Relaxed structures from a DFT study of phenol adsorbed on bare NiSi(010), in the setting Pnma, whose b is the shortest axis

They can include metastable forms and reference structures, such as a clean host or a free molecule. Learned potentials proposed many of the starting structures, and made any amorphous part.

A slab (C6H6Ni40OSi40), relaxed in r2SCAN+rVV10 with the first 32 atoms held:
93
Lattice="10.1792 0 0 0 11.0949 0 0 0 28" pbc="T T F"
Si 4.181 0.468 5
Si 9.271 0.468 5
Si 1.636 2.305 5
Si 6.726 2.305 5
Ni 5.048 3.819 5
Ni 10.138 3.819 5
Ni 2.503 4.502 5
Ni 7.593 4.502 5
Si 4.181 6.016 5
Si 9.271 6.016 5
Si 1.636 7.853 5
Si 6.726 7.853 5
Ni 5.048 9.367 5
Ni 10.138 9.367 5
Ni 2.503 10.049 5
Ni 7.593 10.049 5
Ni 2.586 1.046 6.674
Ni 7.676 1.046 6.674
Ni 0.041 1.728 6.674
Ni 5.131 1.728 6.674
Si 3.453 3.242 6.674
Si 8.543 3.242 6.674
Si 0.908 5.079 6.674
Si 5.998 5.079 6.674
Ni 2.586 6.593 6.674
Ni 7.676 6.593 6.674
Ni 0.041 7.276 6.674
Ni 5.131 7.276 6.674
Si 3.453 8.79 6.674
Si 8.543 8.79 6.674
Si 0.908 10.627 6.674
Si 5.998 10.627 6.674
Si 9.275 5.835 8.182
Si 4.157 5.85 8.213
Si 1.661 8.011 8.2
Si 6.702 8.024 8.184
Ni 10.127 3.723 8.347
Ni 10.114 9.453 8.346
Si 9.25 0.534 8.372
Si 4.185 0.593 8.449
Si 1.646 2.21 8.409
Si 6.716 2.211 8.43
Ni 5.023 3.716 8.395
Ni 2.459 4.384 8.421
Ni 7.559 4.401 8.36
Ni 5.009 9.475 8.359
Ni 2.501 10.146 8.364
Ni 7.562 10.146 8.382
Ni 7.668 6.618 9.581
Ni 0.049 7.258 9.585
Ni 2.562 6.598 9.685
Ni 5.114 7.259 9.655
Si 5.965 5.16 9.898
Si 3.421 8.714 9.925
Si 8.521 8.691 9.878
Si 0.814 5.137 9.981
Ni 0.019 1.679 10.093
Si 0.956 10.545 10.137
Ni 2.557 1.068 10.231
Ni 7.671 1.11 10.229
Si 3.449 3.237 10.232
Si 8.647 3.359 10.172
Si 6.029 10.598 10.164
Ni 5.133 1.684 10.322
Ni 2.438 4.803 11.488
Ni 7.55 4.996 11.459
Si 9.315 6.521 11.537
Ni 10.094 8.939 11.477
Ni 5.037 8.987 11.493
Ni 7.561 9.721 11.547
Si 9.293 0.093 11.576
Ni 5.033 4.103 11.577
Si 4.241 6.3 11.561
Si 1.748 7.522 11.611
Si 6.8 7.482 11.55
Ni 2.443 9.732 11.6
Si 4.149 0.052 11.682
Si 1.414 2.604 11.712
Si 6.849 2.731 11.739
Ni 9.996 4.294 11.82
C 9.833 0.926 13.44
C 0.7 2.04 13.457
C 7.901 2.535 13.553
C 8.913 3.637 13.648
C 0.092 3.389 13.725
C 8.482 1.241 13.768
H 0.007 0.008 13.91
H 8.531 4.583 14.014
H 8.054 10.513 14.125
O 7.636 0.296 14.172
H 1.478 1.798 14.186
H 7.055 2.693 14.226
H 0.745 4.144 14.15

A slab (C6H6Ni40OSi40), relaxed in r2SCAN+rVV10 with the first 32 atoms held:
93
Lattice="10.1792 0 0 0 11.0949 0 0 0 28" pbc="T T F"
Si 4.181 0.468 5
Si 9.271 0.468 5
Si 1.636 2.305 5
Si 6.726 2.305 5
Ni 5.048 3.819 5
Ni 10.138 3.819 5
Ni 2.503 4.502 5
Ni 7.593 4.502 5
Si 4.181 6.016 5
Si 9.271 6.016 5
Si 1.636 7.853 5
Si 6.726 7.853 5
Ni 5.048 9.367 5
Ni 10.138 9.367 5
Ni 2.503 10.049 5
Ni 7.593 10.049 5
Ni 2.586 1.046 6.674
Ni 7.676 1.046 6.674
Ni 0.041 1.728 6.674
Ni 5.131 1.728 6.674
Si 3.453 3.242 6.674
Si 8.543 3.242 6.674
Si 0.908 5.079 6.674
Si 5.998 5.079 6.674
Ni 2.586 6.593 6.674
Ni 7.676 6.593 6.674
Ni 0.041 7.276 6.674
Ni 5.131 7.276 6.674
Si 3.453 8.79 6.674
Si 8.543 8.79 6.674
Si 0.908 10.627 6.674
Si 5.998 10.627 6.674
Si 4.173 5.854 8.204
Si 9.275 5.863 8.202
Si 1.641 8.013 8.202
Si 6.718 8.011 8.207
Ni 7.562 4.416 8.349
Si 4.166 0.553 8.399
Si 9.27 0.561 8.425
Si 1.628 2.207 8.421
Si 6.714 2.225 8.401
Ni 5.025 3.733 8.375
Ni 10.126 3.728 8.368
Ni 2.472 4.402 8.376
Ni 5.008 9.464 8.377
Ni 10.112 9.458 8.354
Ni 2.485 10.139 8.356
Ni 7.579 10.139 8.368
Ni 7.678 6.61 9.646
Ni 0.048 7.261 9.649
Ni 5.109 7.259 9.64
Ni 2.585 6.625 9.662
Si 0.893 5.159 9.914
Si 5.967 5.167 9.919
Si 8.523 8.71 9.912
Si 3.396 8.751 9.967
Si 8.601 3.303 10.143
Ni 2.582 1.079 10.21
Ni 7.64 1.091 10.201
Ni 5.107 1.705 10.162
Si 3.421 3.272 10.2
Si 0.983 10.547 10.167
Si 6.014 10.576 10.16
Ni 0.019 1.666 10.251
Ni 2.441 4.889 11.519
Ni 7.579 4.915 11.493
Ni 5.027 8.961 11.476
Ni 10.104 8.961 11.508
Si 9.225 0.042 11.594
Si 6.684 2.757 11.556
Ni 4.961 4.146 11.578
Ni 10.08 4.157 11.579
Si 4.244 6.38 11.578
Si 9.381 6.39 11.602
Si 1.737 7.518 11.602
Si 6.81 7.486 11.579
Ni 7.524 9.714 11.583
Si 4.212 0.124 11.691
Ni 2.448 9.775 11.708
Si 1.556 2.6 11.755
C 4.263 0.514 13.59
C 1.798 1.958 13.612
C 1.803 0.485 13.814
C 2.965 10.883 13.834
C 4.229 1.927 14.049
H 0.86 11.086 14.019
H 5.114 11.061 13.997
H 0.943 2.417 14.118
C 3.061 2.589 14.079
H 2.987 9.836 14.127
H 5.145 2.392 14.394
O 2.879 3.871 14.493
H 3.739 4.293 14.616

A slab (C6H6Ni40OSi40), relaxed in rev-vdW-DF2 with the first 32 atoms held:
93
Lattice="10.2708 0 0 0 11.1947 0 0 0 28.252" pbc="T T F"
Si 4.219 0.472 5.045
Si 9.354 0.472 5.045
Si 1.651 2.326 5.045
Si 6.787 2.326 5.045
Ni 5.093 3.853 5.045
Ni 10.229 3.853 5.045
Ni 2.526 4.543 5.045
Ni 7.661 4.543 5.045
Si 4.219 6.07 5.045
Si 9.354 6.07 5.045
Si 1.651 7.924 5.045
Si 6.787 7.924 5.045
Ni 5.093 9.451 5.045
Ni 10.229 9.451 5.045
Ni 2.526 10.139 5.045
Ni 7.661 10.139 5.045
Ni 2.609 1.055 6.734
Ni 7.745 1.055 6.734
Ni 0.041 1.744 6.734
Ni 5.177 1.744 6.734
Si 3.484 3.271 6.734
Si 8.62 3.271 6.734
Si 0.916 5.125 6.734
Si 6.052 5.125 6.734
Ni 2.609 6.652 6.734
Ni 7.745 6.652 6.734
Ni 0.041 7.341 6.734
Ni 5.177 7.341 6.734
Si 3.484 8.869 6.734
Si 8.62 8.869 6.734
Si 0.916 10.723 6.734
Si 6.052 10.723 6.734
Si 4.182 5.943 8.314
Si 9.349 5.916 8.274
Si 1.672 8.049 8.299
Si 6.744 8.063 8.28
Si 9.321 0.533 8.44
Ni 5.07 3.769 8.448
Ni 10.217 3.773 8.414
Ni 7.631 4.451 8.428
Ni 5.056 9.546 8.428
Ni 10.21 9.528 8.413
Ni 2.522 10.219 8.427
Ni 7.629 10.223 8.445
Si 4.207 0.585 8.509
Si 1.648 2.241 8.474
Si 6.767 2.241 8.492
Ni 2.483 4.441 8.485
Ni 7.732 6.68 9.718
Ni 0.051 7.323 9.72
Ni 5.156 7.318 9.823
Ni 2.584 6.66 9.857
Si 6.025 5.187 9.988
Si 3.469 8.814 10.023
Si 8.606 8.78 9.961
Si 0.833 5.173 10.076
Ni 0.019 1.699 10.164
Si 8.725 3.385 10.242
Si 0.965 10.644 10.204
Si 6.088 10.71 10.221
Ni 2.582 1.077 10.295
Ni 7.745 1.124 10.299
Si 3.5 3.253 10.264
Ni 5.192 1.704 10.366
Ni 2.456 4.732 11.582
Ni 7.62 4.989 11.557
Ni 10.179 9.062 11.584
Ni 5.094 9.167 11.596
Ni 7.634 9.848 11.629
Si 9.376 0.121 11.662
Ni 5.084 4.077 11.668
Si 4.25 6.247 11.684
Si 9.389 6.534 11.664
Si 6.849 7.62 11.67
Si 1.775 7.702 11.744
Ni 2.483 9.895 11.688
Si 4.198 0.13 11.792
Si 1.429 2.576 11.808
Si 6.922 2.721 11.838
Ni 10.089 4.293 11.914
C 9.919 0.924 13.549
C 0.696 2.036 13.566
C 7.989 2.54 13.673
C 0.097 3.393 13.828
C 9.001 3.643 13.756
C 8.565 1.241 13.884
H 0.007 11.189 14.007
H 8.622 4.596 14.13
H 8.116 10.591 14.199
O 7.71 0.289 14.284
H 1.487 1.793 14.292
H 7.129 2.707 14.339
H 0.755 4.149 14.264

A slab (C6H6Ni40OSi40), relaxed in vdW-DF2 with the first 32 atoms held:
93
Lattice="10.5823 0 0 0 11.5342 0 0 0 29.1088" pbc="T T F"
Si 4.347 0.486 5.198
Si 9.638 0.486 5.198
Si 1.701 2.396 5.198
Si 6.992 2.396 5.198
Ni 5.248 3.97 5.198
Ni 10.54 3.97 5.198
Ni 2.602 4.68 5.198
Ni 7.894 4.68 5.198
Si 4.347 6.254 5.198
Si 9.638 6.254 5.198
Si 1.701 8.164 5.198
Si 6.992 8.164 5.198
Ni 5.248 9.738 5.198
Ni 10.54 9.738 5.198
Ni 2.602 10.447 5.198
Ni 7.894 10.447 5.198
Ni 2.688 1.087 6.938
Ni 7.98 1.087 6.938
Ni 0.043 1.796 6.938
Ni 5.334 1.796 6.938
Si 3.59 3.37 6.938
Si 8.881 3.37 6.938
Si 0.944 5.28 6.938
Si 6.236 5.28 6.938
Ni 2.688 6.854 6.938
Ni 7.98 6.854 6.938
Ni 0.043 7.564 6.938
Ni 5.334 7.564 6.938
Si 3.59 9.138 6.938
Si 8.881 9.138 6.938
Si 0.944 11.048 6.938
Si 6.236 11.048 6.938
Ni 5.26 3.97 8.641
Ni 10.54 3.972 8.645
Si 4.305 6.208 8.635
Si 9.607 6.191 8.606
Si 1.677 8.207 8.627
Si 6.936 8.206 8.607
Si 4.313 0.483 8.656
Si 9.598 0.491 8.655
Si 1.677 2.399 8.659
Si 6.989 2.388 8.687
Ni 2.595 4.624 8.706
Ni 7.894 4.626 8.672
Ni 5.247 9.785 8.661
Ni 10.542 9.791 8.679
Ni 2.613 10.43 8.668
Ni 7.894 10.446 8.661
Si 6.216 5.319 10.344
Ni 2.643 6.884 10.341
Ni 7.921 6.886 10.26
Ni 0.006 7.515 10.261
Ni 5.304 7.496 10.348
Si 8.856 9.05 10.314
Ni 2.666 1.136 10.44
Ni 5.326 1.742 10.401
Ni 0.032 1.765 10.397
Si 3.629 3.297 10.406
Si 0.888 5.338 10.382
Si 3.625 9.065 10.368
Si 0.972 11.108 10.419
Si 6.292 11.11 10.415
Ni 7.986 1.186 10.534
Si 8.979 3.387 10.462
Ni 2.54 4.651 11.816
Ni 10.502 9.653 11.788
Ni 5.201 4.031 11.928
Ni 7.842 4.754 11.868
Ni 5.276 9.715 11.877
Ni 2.6 10.379 11.885
Ni 7.918 10.376 11.886
Si 4.282 6.153 12.044
Si 1.7 8.246 12.031
Si 4.345 0.307 12.055
Si 9.707 0.319 12.075
Si 1.545 2.533 12.093
Si 6.965 2.603 12.089
Ni 10.452 4.226 12.101
Si 9.514 6.363 12.063
Si 7.043 8.227 12.067
C 10.415 0.898 13.908
C 0.923 2.018 13.918
H 0.287 11.492 14.232
C 0.388 3.373 14.337
H 1.771 1.721 14.546
H 1.106 4.173 14.464
C 9.198 1.177 14.717
H 8.696 10.832 14.663
C 9.694 3.543 14.821
C 8.796 2.444 15.04
O 8.387 0.129 15.072
H 9.38 4.53 15.14
H 7.847 2.6 15.535
